Relaxed structures: amorphous Al0.6Si0.4O1.03N0.44 on 4H-SiC

The learned potential PET-MAD made the insulator by melting and quenching. DFT then relaxed each cell, the stacks only partly.

A periodic stack with two interfaces, and hydrogen caps where the channel is cut (Al28C120H24N24O56Si139), relaxed in r2SCAN:
391
Lattice="9.2284 5.328 0 -9.2284 5.328 0 0 0 44.4131" pbc="T T T"
Si -1.51 2.643 0.009
Si -3.039 5.35 0.013
Si -1.57 7.978 0
Si 1.538 7.959 -0.003
Si 1.551 2.62 0.097
Si -4.565 7.954 0.057
C 3.102 7.073 0.548
C -3.073 1.783 0.588
C -4.581 4.418 0.577
C -1.529 4.423 0.619
C 1.546 4.422 0.647
C 4.654 4.426 0.632
C -0.007 7.075 0.57
C 1.557 9.734 0.623
C -1.544 9.763 0.57
C 0.002 1.742 0.666
C -6.127 7.064 0.652
C -3.055 7.083 0.709
Si -3.079 1.778 2.498
Si -0.001 1.768 2.529
Si -4.609 4.435 2.5
Si -1.537 4.438 2.511
Si 1.538 4.438 2.522
Si 4.626 4.439 2.508
Si 7.685 4.44 2.488
Si -6.148 7.093 2.525
Si -3.073 7.102 2.548
Si -0.005 7.097 2.495
Si 3.086 7.097 2.489
Si 1.541 9.764 2.506
C -1.538 0.888 3.142
C 1.538 0.888 3.142
C -6.152 3.552 3.142
C -3.076 3.552 3.142
C 0 3.552 3.142
C 3.076 3.552 3.142
C 6.152 3.552 3.142
C -4.614 6.216 3.142
C -1.538 6.216 3.142
C 1.538 6.216 3.142
C 4.614 6.216 3.142
C 0 8.88 3.142
Si -1.538 0.888 5.036
Si 1.538 0.888 5.036
Si -6.152 3.552 5.036
Si -3.076 3.552 5.036
Si 0 3.552 5.036
Si 3.076 3.552 5.036
Si 6.152 3.552 5.036
Si -4.614 6.216 5.036
Si -1.538 6.216 5.036
Si 1.538 6.216 5.036
Si 4.614 6.216 5.036
Si 0 8.88 5.036
C -3.076 1.776 5.666
C 0 1.776 5.666
C 3.076 1.776 5.666
C -7.69 4.44 5.666
C -4.614 4.44 5.666
C -1.538 4.44 5.666
C 1.538 4.44 5.666
C 4.614 4.44 5.666
C 7.69 4.44 5.666
C -3.076 7.104 5.666
C 0 7.104 5.666
C 3.076 7.104 5.666
Si -3.076 1.776 7.554
Si 0 1.776 7.554
Si 3.076 1.776 7.554
Si -7.69 4.44 7.554
Si -4.614 4.44 7.554
Si -1.538 4.44 7.554
Si 1.538 4.44 7.554
Si 4.614 4.44 7.554
Si 7.69 4.44 7.554
Si -3.076 7.104 7.554
Si 0 7.104 7.554
Si 3.076 7.104 7.554
C 0 0 8.178
C -4.614 2.664 8.178
C -1.538 2.664 8.178
C 1.538 2.664 8.178
C 4.614 2.664 8.178
C -6.152 5.328 8.178
C -3.076 5.328 8.178
C 0 5.328 8.178
C 3.076 5.328 8.178
C 6.152 5.328 8.178
C -1.538 7.992 8.178
C 1.538 7.992 8.178
Si 0 0 10.071
Si -4.614 2.664 10.071
Si -1.538 2.664 10.071
Si 1.538 2.664 10.071
Si 4.614 2.664 10.071
Si -6.152 5.328 10.071
Si -3.076 5.328 10.071
Si 0 5.328 10.071
Si 3.076 5.328 10.071
Si 6.152 5.328 10.071
Si -1.538 7.992 10.071
Si 1.538 7.992 10.071
C -3.076 1.776 10.702
C 0 1.776 10.702
C 3.076 1.776 10.702
C -7.69 4.44 10.702
C -4.614 4.44 10.702
C -1.538 4.44 10.702
C 1.538 4.44 10.702
C 4.614 4.44 10.702
C 7.69 4.44 10.702
C -3.076 7.104 10.702
C 0 7.104 10.702
C 3.076 7.104 10.702
H -3.076 1.776 11.772
H 0 1.776 11.772
H 3.076 1.776 11.772
H -7.69 4.44 11.772
H -4.614 4.44 11.772
H -1.538 4.44 11.772
H 1.538 4.44 11.772
H 4.614 4.44 11.772
H 7.69 4.44 11.772
H -3.076 7.104 11.772
H 0 7.104 11.772
H 3.076 7.104 11.772
H -3.076 1.776 15.632
H 0 1.776 15.632
H 3.076 1.776 15.632
H -7.69 4.44 15.632
H -4.614 4.44 15.632
H -1.538 4.44 15.632
H 1.538 4.44 15.632
H 4.614 4.44 15.632
H 7.69 4.44 15.632
H -3.076 7.104 15.632
H 0 7.104 15.632
H 3.076 7.104 15.632
C -3.076 1.776 16.702
C 0 1.776 16.702
C 3.076 1.776 16.702
C -7.69 4.44 16.702
C -4.614 4.44 16.702
C -1.538 4.44 16.702
C 1.538 4.44 16.702
C 4.614 4.44 16.702
C 7.69 4.44 16.702
C -3.076 7.104 16.702
C 0 7.104 16.702
C 3.076 7.104 16.702
Si 0 0 17.333
Si -4.614 2.664 17.333
Si -1.538 2.664 17.333
Si 1.538 2.664 17.333
Si 4.614 2.664 17.333
Si -6.152 5.328 17.333
Si -3.076 5.328 17.333
Si 0 5.328 17.333
Si 3.076 5.328 17.333
Si 6.152 5.328 17.333
Si -1.538 7.992 17.333
Si 1.538 7.992 17.333
C 0 0 19.227
C -4.614 2.664 19.227
C -1.538 2.664 19.227
C 1.538 2.664 19.227
C 4.614 2.664 19.227
C -6.152 5.328 19.227
C -3.076 5.328 19.227
C 0 5.328 19.227
C 3.076 5.328 19.227
C 6.152 5.328 19.227
C -1.538 7.992 19.227
C 1.538 7.992 19.227
Si -3.076 1.776 19.85
Si 0 1.776 19.85
Si 3.076 1.776 19.85
Si -7.69 4.44 19.85
Si -4.614 4.44 19.85
Si -1.538 4.44 19.85
Si 1.538 4.44 19.85
Si 4.614 4.44 19.85
Si 7.69 4.44 19.85
Si -3.076 7.104 19.85
Si 0 7.104 19.85
Si 3.076 7.104 19.85
C -3.076 1.776 21.738
C 0 1.776 21.738
C 3.076 1.776 21.738
C -7.69 4.44 21.738
C -4.614 4.44 21.738
C -1.538 4.44 21.738
C 1.538 4.44 21.738
C 4.614 4.44 21.738
C 7.69 4.44 21.738
C -3.076 7.104 21.738
C 0 7.104 21.738
C 3.076 7.104 21.738
Si -1.538 0.888 22.369
Si 1.538 0.888 22.369
Si -6.152 3.552 22.369
Si -3.076 3.552 22.369
Si 0 3.552 22.369
Si 3.076 3.552 22.369
Si 6.152 3.552 22.369
Si -4.614 6.216 22.369
Si -1.538 6.216 22.369
Si 1.538 6.216 22.369
Si 4.614 6.216 22.369
Si 0 8.88 22.369
C -1.538 0.888 24.262
C 1.538 0.888 24.262
C -6.152 3.552 24.262
C -3.076 3.552 24.262
C 0 3.552 24.262
C 3.076 3.552 24.262
C 6.152 3.552 24.262
C -4.614 6.216 24.262
C -1.538 6.216 24.262
C 1.538 6.216 24.262
C 4.614 6.216 24.262
C 0 8.88 24.262
Si -3.073 1.776 24.911
Si -0.01 1.78 24.889
Si 3.063 1.781 24.891
Si -7.688 4.439 24.896
Si -4.616 4.444 24.86
Si -1.54 4.439 24.895
Si 1.543 4.448 24.909
Si 4.609 4.441 24.905
Si 7.692 4.44 24.881
Si -3.085 7.108 24.919
Si 0.005 7.107 24.894
Si 3.077 7.106 24.872
C 7.692 4.448 26.741
C -4.621 4.465 26.732
C 3.081 7.13 26.73
C -3.082 1.789 26.836
C -0.037 1.797 26.761
C 3.027 1.798 26.768
C -7.68 4.452 26.798
C -1.554 4.452 26.812
C 1.544 4.476 26.824
C 4.601 4.457 26.797
C 0.002 7.121 26.778
C -3.112 7.124 26.876
Si -0.007 0.012 27.378
Si -4.636 2.694 27.364
Si 1.478 2.683 27.425
Si -3.109 5.323 27.361
Si 6.164 5.308 27.413
Si -6.151 5.369 27.355
Si -0.009 5.353 27.419
Si 3.1 5.391 27.416
Si -1.533 8.03 27.405
Si 1.564 8.006 27.429
Si -1.545 2.671 27.461
Si 4.524 2.698 27.477
O 0.022 0.076 28.98
O 6.234 5.207 29
O -5.883 5.424 29.027
O -1.366 8.037 29.024
N 1.326 2.685 29.142
O 4.248 2.71 29.063
N -4.855 2.858 29.09
O -3.22 4.987 29.117
O 3.131 5.665 29.078
O -1.439 2.804 29.155
N -0.118 5.378 29.185
N 1.633 7.854 29.161
Al 0.026 7.223 29.724
Si -4.77 4.429 29.761
Si 3.102 7.204 29.767
Al 0.016 1.449 30.014
Al -1.618 4.508 29.981
Al 2.904 2.285 30.168
Al 1.046 4.236 30.167
Al 6.66 4.577 30.521
O 7.855 5.919 31.107
O 1.499 1.394 31.207
O 2.439 3.891 31.156
O -0.499 3.988 31.344
N -4.907 4.641 31.437
O 5.023 4.865 31.368
O -0.077 7.04 31.422
O -2.593 6.034 31.512
N 3.412 7.286 31.466
O -5.049 7.417 31.578
O -2.216 8.595 31.555
Si -4.196 6.07 32.091
Si 4.604 6.256 32.137
Si -1.512 7.28 32.09
Al 3.747 3.75 32.291
Al 2.978 8.933 32.483
Si -1.623 0.967 32.697
O 6.035 6.894 32.685
Si 1.412 1.247 32.852
Si -0.525 3.678 33.011
N -0.266 1.959 33.1
N -7.374 4.987 33.203
O 3.757 5.357 33.307
O 7.681 4.973 33.615
O 0.811 4.35 33.655
O -1.409 7.062 33.658
O -1.806 4.266 33.757
N -4.137 6.215 33.78
N 2.588 2.362 33.859
O 2.656 8.033 34.14
Al -2.397 5.83 34.369
Al 3.166 6.353 34.694
Si 1.623 3.551 34.826
Si -5.426 6.671 34.824
Al -7.319 4.325 34.917
Si 7.762 4.952 35.245
O 4.617 6.637 35.528
N -5.886 5.253 35.744
N -1.861 1.223 35.792
O 0.767 2.651 35.814
N 2.388 4.852 35.751
O -2.375 9.109 35.801
O 4.294 2.531 35.926
N 0.179 10.103 35.937
O -2.362 6.328 36.086
Si 5.895 7.248 36.244
O -3.56 3.572 36.348
Al -0.208 1.46 36.549
O 1.247 7.362 36.67
Al -3.252 7.91 36.663
Si -4.805 4.577 36.929
Si 1.569 5.793 37.067
Al 3.459 3.823 37.192
Al 0.199 8.69 37.252
O 0.14 5.146 37.426
Al -1.414 5.883 37.502
O -4.185 5.851 37.815
O 5.661 6.718 37.833
O 5.161 3.799 37.903
O -1.304 7.699 37.98
O 2.337 2.739 38.074
N -5.634 3.547 38.054
O -0.628 1.929 38.245
N 2.859 5.624 38.202
Al 4.037 7.131 38.556
O 0.93 9.628 38.599
O -2.117 4.769 38.734
Al 5.811 5.188 38.84
Si -6.737 4.319 39.105
Al -1.337 3.288 39.276
Si 2.195 2.052 39.511
O 7.438 4.67 39.468
Al -3.597 5.613 39.49
O -6.273 5.897 39.453
Al -0.707 0.798 39.686
Al -1.574 8.133 39.774
Al 3.047 5.186 40.021
N 4.685 6.054 40.107
O -2.038 1.951 40.328
O 2.918 3.364 40.424
O -0.249 4.092 40.441
N -2.981 7.099 40.4
N 0.822 1.521 40.482
O -4.198 4.41 40.6
N -0.118 7.487 40.593
N 2.609 8.752 40.583
O 1.807 6.056 40.889
Al 0.01 5.716 41.103
Si 1.431 7.695 41.188
Al 5.794 6.773 41.473
Si -5.352 4.036 41.658
Al 0.035 3.072 41.902
Al -7.705 6.072 42.069
Si -3.134 7.123 42.1
Al 3.197 3.328 42.205
O -4.57 2.758 42.566
N -6.147 5.181 42.634
O 0.009 5.037 42.742
O 6.111 5.595 42.709
N -4.521 7.863 42.747
N 1.606 2.528 42.777
O -1.408 2.638 42.792
O 3.154 4.967 42.795
O -9.098 5.324 42.782
O -3.017 5.594 42.792
O -1.826 7.896 42.791
O 1.546 7.873 42.787
Si 6.153 5.349 44.321
Si -4.593 2.657 44.363
Si -6.119 5.287 44.378
Si 0.012 5.274 44.395
Si 3.107 5.254 44.397
Si 0.01 10.622 44.406

A periodic stack with two interfaces, and hydrogen caps where the channel is cut (Al28C120H24N24O56Si139), relaxed in r2SCAN:
391
Lattice="9.2284 5.328 0 -9.2284 5.328 0 0 0 44.7275" pbc="T T T"
Si -0.008 0.017 0.018
Si -1.534 2.664 0.028
Si 6.171 5.298 0.05
Si -6.165 5.394 0.008
Si -3.065 5.311 0.087
Si 4.582 7.999 0.07
C -3.088 1.786 0.604
C 0.018 1.805 0.602
C 3.107 1.808 0.626
C 4.606 4.444 0.605
C -7.681 4.451 0.597
C -4.624 4.452 0.62
C 1.544 4.451 0.59
C -3.054 7.083 0.626
C 0.002 7.095 0.612
C 3.061 7.133 0.62
C -1.542 4.439 0.653
C -1.522 9.747 0.654
Si 0.007 1.784 2.5
Si 3.079 1.786 2.506
Si -7.688 4.439 2.499
Si -4.619 4.443 2.534
Si -1.534 4.443 2.536
Si 1.542 4.438 2.489
Si 4.606 4.435 2.495
Si -3.069 7.1 2.52
Si 0.003 7.101 2.503
Si 3.071 7.106 2.512
Si 6.149 7.103 2.518
Si -1.532 9.757 2.52
C -1.538 0.888 3.142
C 1.538 0.888 3.142
C -6.152 3.552 3.142
C -3.076 3.552 3.142
C 0 3.552 3.142
C 3.076 3.552 3.142
C 6.152 3.552 3.142
C -4.614 6.216 3.142
C -1.538 6.216 3.142
C 1.538 6.216 3.142
C 4.614 6.216 3.142
C 0 8.88 3.142
Si -1.538 0.888 5.036
Si 1.538 0.888 5.036
Si -6.152 3.552 5.036
Si -3.076 3.552 5.036
Si 0 3.552 5.036
Si 3.076 3.552 5.036
Si 6.152 3.552 5.036
Si -4.614 6.216 5.036
Si -1.538 6.216 5.036
Si 1.538 6.216 5.036
Si 4.614 6.216 5.036
Si 0 8.88 5.036
C -3.076 1.776 5.666
C 0 1.776 5.666
C 3.076 1.776 5.666
C -7.69 4.44 5.666
C -4.614 4.44 5.666
C -1.538 4.44 5.666
C 1.538 4.44 5.666
C 4.614 4.44 5.666
C 7.69 4.44 5.666
C -3.076 7.104 5.666
C 0 7.104 5.666
C 3.076 7.104 5.666
Si -3.076 1.776 7.554
Si 0 1.776 7.554
Si 3.076 1.776 7.554
Si -7.69 4.44 7.554
Si -4.614 4.44 7.554
Si -1.538 4.44 7.554
Si 1.538 4.44 7.554
Si 4.614 4.44 7.554
Si 7.69 4.44 7.554
Si -3.076 7.104 7.554
Si 0 7.104 7.554
Si 3.076 7.104 7.554
C 0 0 8.178
C -4.614 2.664 8.178
C -1.538 2.664 8.178
C 1.538 2.664 8.178
C 4.614 2.664 8.178
C -6.152 5.328 8.178
C -3.076 5.328 8.178
C 0 5.328 8.178
C 3.076 5.328 8.178
C 6.152 5.328 8.178
C -1.538 7.992 8.178
C 1.538 7.992 8.178
Si 0 0 10.071
Si -4.614 2.664 10.071
Si -1.538 2.664 10.071
Si 1.538 2.664 10.071
Si 4.614 2.664 10.071
Si -6.152 5.328 10.071
Si -3.076 5.328 10.071
Si 0 5.328 10.071
Si 3.076 5.328 10.071
Si 6.152 5.328 10.071
Si -1.538 7.992 10.071
Si 1.538 7.992 10.071
C -3.076 1.776 10.702
C 0 1.776 10.702
C 3.076 1.776 10.702
C -7.69 4.44 10.702
C -4.614 4.44 10.702
C -1.538 4.44 10.702
C 1.538 4.44 10.702
C 4.614 4.44 10.702
C 7.69 4.44 10.702
C -3.076 7.104 10.702
C 0 7.104 10.702
C 3.076 7.104 10.702
H -3.076 1.776 11.772
H 0 1.776 11.772
H 3.076 1.776 11.772
H -7.69 4.44 11.772
H -4.614 4.44 11.772
H -1.538 4.44 11.772
H 1.538 4.44 11.772
H 4.614 4.44 11.772
H 7.69 4.44 11.772
H -3.076 7.104 11.772
H 0 7.104 11.772
H 3.076 7.104 11.772
H -3.076 1.776 15.632
H 0 1.776 15.632
H 3.076 1.776 15.632
H -7.69 4.44 15.632
H -4.614 4.44 15.632
H -1.538 4.44 15.632
H 1.538 4.44 15.632
H 4.614 4.44 15.632
H 7.69 4.44 15.632
H -3.076 7.104 15.632
H 0 7.104 15.632
H 3.076 7.104 15.632
C -3.076 1.776 16.702
C 0 1.776 16.702
C 3.076 1.776 16.702
C -7.69 4.44 16.702
C -4.614 4.44 16.702
C -1.538 4.44 16.702
C 1.538 4.44 16.702
C 4.614 4.44 16.702
C 7.69 4.44 16.702
C -3.076 7.104 16.702
C 0 7.104 16.702
C 3.076 7.104 16.702
Si 0 0 17.333
Si -4.614 2.664 17.333
Si -1.538 2.664 17.333
Si 1.538 2.664 17.333
Si 4.614 2.664 17.333
Si -6.152 5.328 17.333
Si -3.076 5.328 17.333
Si 0 5.328 17.333
Si 3.076 5.328 17.333
Si 6.152 5.328 17.333
Si -1.538 7.992 17.333
Si 1.538 7.992 17.333
C 0 0 19.227
C -4.614 2.664 19.227
C -1.538 2.664 19.227
C 1.538 2.664 19.227
C 4.614 2.664 19.227
C -6.152 5.328 19.227
C -3.076 5.328 19.227
C 0 5.328 19.227
C 3.076 5.328 19.227
C 6.152 5.328 19.227
C -1.538 7.992 19.227
C 1.538 7.992 19.227
Si -3.076 1.776 19.85
Si 0 1.776 19.85
Si 3.076 1.776 19.85
Si -7.69 4.44 19.85
Si -4.614 4.44 19.85
Si -1.538 4.44 19.85
Si 1.538 4.44 19.85
Si 4.614 4.44 19.85
Si 7.69 4.44 19.85
Si -3.076 7.104 19.85
Si 0 7.104 19.85
Si 3.076 7.104 19.85
C -3.076 1.776 21.738
C 0 1.776 21.738
C 3.076 1.776 21.738
C -7.69 4.44 21.738
C -4.614 4.44 21.738
C -1.538 4.44 21.738
C 1.538 4.44 21.738
C 4.614 4.44 21.738
C 7.69 4.44 21.738
C -3.076 7.104 21.738
C 0 7.104 21.738
C 3.076 7.104 21.738
Si -1.538 0.888 22.369
Si 1.538 0.888 22.369
Si -6.152 3.552 22.369
Si -3.076 3.552 22.369
Si 0 3.552 22.369
Si 3.076 3.552 22.369
Si 6.152 3.552 22.369
Si -4.614 6.216 22.369
Si -1.538 6.216 22.369
Si 1.538 6.216 22.369
Si 4.614 6.216 22.369
Si 0 8.88 22.369
C -1.538 0.888 24.262
C 1.538 0.888 24.262
C -6.152 3.552 24.262
C -3.076 3.552 24.262
C 0 3.552 24.262
C 3.076 3.552 24.262
C 6.152 3.552 24.262
C -4.614 6.216 24.262
C -1.538 6.216 24.262
C 1.538 6.216 24.262
C 4.614 6.216 24.262
C 0 8.88 24.262
Si 4.618 4.435 24.849
Si -3.079 1.779 24.932
Si -0.008 1.77 24.884
Si -4.607 4.431 24.942
Si -1.536 4.434 24.898
Si 1.544 4.441 24.852
Si -6.149 7.099 24.859
Si -3.075 7.101 24.881
Si -0.01 7.095 24.903
Si 3.078 7.109 24.924
Si -1.535 9.76 24.911
Si 1.54 9.763 24.903
C 1.562 4.428 26.712
C 4.628 4.421 26.687
C -6.15 7.085 26.719
C -0.015 1.764 26.769
C -1.521 4.414 26.795
C -3.078 7.088 26.751
C -0.036 7.065 26.808
C 3.061 7.098 26.847
C -1.529 9.748 26.826
C 1.544 9.746 26.787
C -4.586 4.42 26.892
C 6.146 7.096 26.874
Si 1.54 2.651 27.257
Si 3.103 5.293 27.333
Si -4.609 7.973 27.334
Si -1.53 2.651 27.445
Si -6.151 5.322 27.41
Si -3.022 5.344 27.439
Si 0.043 5.274 27.375
Si 6.137 5.289 27.374
Si 1.483 7.968 27.423
Si -9.206 5.318 27.454
Si -1.58 7.966 27.45
Si 4.592 7.959 27.622
O 1.548 2.657 28.926
O 0.238 5.022 29.014
O 3.264 5.106 28.965
O 5.916 5.116 29.008
O -6.22 5.544 29.022
O 1.254 7.957 29.034
O -1.408 2.703 29.141
N 4.505 2.735 29.058
N -9.108 5.287 29.146
O -2.729 5.513 29.056
O -1.763 7.889 29.108
N 4.618 7.823 29.341
Al 2.999 1.836 29.626
Si 4.584 4.352 29.575
Al 0.167 3.345 29.916
Si -2.071 6.601 30.086
Al 1.093 9.289 30.178
Al -3.096 2.392 30.506
Si -0.454 0.594 30.569
Al 0.88 5.843 30.584
Si 3.469 7.7 30.679
O -0.739 6.408 30.953
O 2.419 6.494 30.953
O 2.629 9.048 31.014
O 0.367 1.925 31.125
O 7.242 6.327 31.097
O 4.657 4.308 31.22
O 3.035 2.319 31.294
O -2.784 3.938 31.259
O 0.903 4.214 31.307
O -3.216 6.611 31.392
N -0.077 9.913 31.605
O 4.708 7.177 31.737
Al -4.522 7.888 31.876
Al 1.575 2.761 32.319
Si -3.148 5.005 32.383
Al 4.562 5.603 32.618
Al 7.539 5.284 32.657
O -4.703 4.977 32.887
Al -8.326 5.084 33.088
O -7.109 6.4 33.201
O 6.017 5.004 33.277
O -4.631 7.71 33.527
N -1.998 4.859 33.633
O 3.334 5.472 33.835
O 0.75 6.754 33.782
N -0.516 0.417 33.925
O 1.297 3.851 33.867
O -7.075 4.088 33.906
Si -5.911 5.451 33.903
Al -0.131 5.269 33.954
Al 1.64 7.886 34.793
Si 2.515 4.559 34.886
O -1.703 2.496 35.248
Si -2.156 4.083 35.19
Al -4.419 7.583 35.226
Si -0.71 1.214 35.335
N -5.359 5.856 35.44
O -0.8 4.927 35.716
N 3.564 3.568 35.836
O -2.798 7.877 35.827
O -3.525 4.073 36.044
O 1.665 5.362 36.027
O 0.673 1.625 36.082
N 0.305 7.868 36.242
N 2.946 8.52 36.343
O 7.891 5.274 36.37
Al -1.391 8.626 36.397
Si -5.078 4.543 36.532
Al 0.153 5.928 36.87
Si 1.606 8.289 37.318
Si 3.556 3.729 37.473
Al 0.788 1.971 37.727
Si 7.644 5.496 38.011
N -5.052 4.96 38.21
O 1.313 6.739 38.227
O 2.159 2.9 38.268
O -0.938 5.557 38.292
N -1.444 8.947 38.331
N 4.754 2.849 38.389
N -0.761 1.567 38.526
N 6.066 5.353 38.513
N 3.42 5.068 38.626
O 1.251 9.252 38.555
Si 6.148 3.697 38.955
O -3.549 2.579 39.242
Al -4.523 6.429 39.19
Al 4.796 6.327 39.292
Al -5.035 3.595 39.428
Si 2.255 6.057 39.394
Al -0.048 8.464 39.444
Al -1.822 2.466 39.804
Al 3.041 3.479 39.789
Si -1.457 5.744 39.814
N -2.916 6.544 40.14
N 3.098 7.367 40.09
O 1.822 4.778 40.498
O -0.256 6.875 40.467
N -1.429 4.154 40.64
O 6.195 3.786 40.671
N -5.477 7.434 40.781
O 1.452 0.992 40.926
O -4.71 4.43 40.907
O -1.543 1.069 40.993
O -0.124 9.268 40.993
O 4.948 6.064 41.056
Al 0 0.299 41.477
Al 6.4 5.335 41.549
Al -3.69 7.633 41.478
Al 3.622 6.847 41.896
Si 2.596 1.519 41.951
Al -0.086 7.821 42.065
Si -1.429 4.249 42.322
Al 1.58 4.533 42.33
Si -4.702 4.504 42.46
N 1.845 2.758 42.922
O -4.836 2.897 43.038
O -3.106 4.983 43.029
N -0.125 5.146 42.958
N -5.936 5.531 42.996
N 2.923 5.57 42.974
O 1.374 7.958 43.03
O -1.617 2.838 43.104
O -4.273 7.924 43.094
O -1.512 7.857 43.061
O -0.007 0.071 43.161
O 6.257 5.264 43.202
Si 1.599 2.68 44.646
Si -0.009 5.318 44.712
Si 3.078 5.372 44.653
Si -4.554 8.001 44.68
Si -1.532 7.977 44.704
Si 1.51 7.998 44.671
